Relaxed structures: In0.75Ga0.25P/In0.5625Ga0.4375As on InP(001)

Each layer is strained to the substrate's lattice, and an alloy is one quasirandom cell.

A superlattice of the two layers (As24Ga16In32P24), relaxed in r2SCAN:
96
Lattice="8.3226 0 0 0 8.3226 0 0 0 34.6684" pbc="T T T"
In 4.17 8.299 0.647
In 8.314 8.295 0.648
Ga 4.175 4.184 0.669
In 8.316 4.184 0.691
P 2.204 4.176 2.032
P 6.124 4.186 2.045
P 2.093 8.306 2.101
P 6.231 8.301 2.113
In 2.146 2.094 3.519
In 6.18 2.095 3.516
In 2.149 6.227 3.578
In 6.183 6.229 3.569
P -0.001 2.092 4.879
P 8.314 6.234 4.945
P 4.164 2.078 5.087
P 4.183 6.244 5.15
Ga 4.177 0.027 6.392
In 8.3 0.028 6.364
Ga 4.179 4.134 6.381
In 8.301 4.136 6.36
P 2.187 0.003 7.693
P 2.179 4.157 7.665
P 6.128 0.102 7.779
P 6.141 4.061 7.752
In 2.13 2.095 9.136
Ga 6.177 2.099 9.13
In 2.141 6.226 9.136
In 6.185 6.228 9.135
P 8.214 2.072 10.414
P 0.001 6.254 10.512
P 4.258 2.175 10.57
P 4.165 6.142 10.671
In 8.304 4.135 11.915
In 4.18 0.025 11.973
In 8.3 0.03 11.958
Ga 4.184 4.134 11.959
P 2.177 4.129 13.277
P 6.149 4.145 13.314
P 2.087 0.023 13.406
P 6.232 0.014 13.445
In 2.121 2.118 14.85
In 2.124 6.199 14.793
In 6.206 6.201 14.812
In 6.203 2.121 14.865
P 0 6.229 16.207
P 0.005 2.087 16.265
P 4.17 6.148 16.339
P 4.158 2.179 16.395
Ga 4.174 4.186 17.703
In 8.311 4.18 17.693
In 4.174 8.305 17.749
In 8.306 8.298 17.701
As 2.173 4.243 19.124
As 6.153 4.166 19.184
As 6.253 0.003 19.337
As 2.066 8.23 19.276
Ga 6.229 2.139 20.625
Ga 2.095 6.182 20.615
Ga 6.229 6.191 20.613
In 2.093 2.13 20.665
As 8.319 6.138 21.963
As 4.166 6.152 21.985
As 4.281 2.174 22.104
As 8.205 2.184 22.082
Ga 4.201 4.202 23.482
Ga 8.283 4.201 23.477
In 4.201 8.286 23.501
In 8.277 8.285 23.501
As 2.08 4.168 24.785
As 6.244 4.269 24.908
As 2.088 0.01 24.997
As 6.227 8.219 25.119
In 6.228 2.142 26.475
In 2.103 2.154 26.467
In 2.1 6.185 26.461
Ga 6.232 6.182 26.465
As 8.218 6.222 27.883
As 0.006 2.082 28.007
As 4.274 6.124 27.955
As 4.165 2.201 28.08
Ga 4.209 4.204 29.498
In 8.287 4.194 29.505
In 4.201 8.285 29.46
In 8.275 8.273 29.511
As 2.183 4.275 30.891
As 6.151 4.164 31.023
As 2.1 8.2 30.999
As 6.21 0.002 31.131
In 2.113 2.113 32.374
Ga 6.198 2.12 32.442
Ga 2.124 6.197 32.407
Ga 6.208 6.207 32.431
As 0.01 6.214 33.718
As 8.238 2.1 33.8
As 4.159 6.141 33.83
As 4.235 2.181 33.909
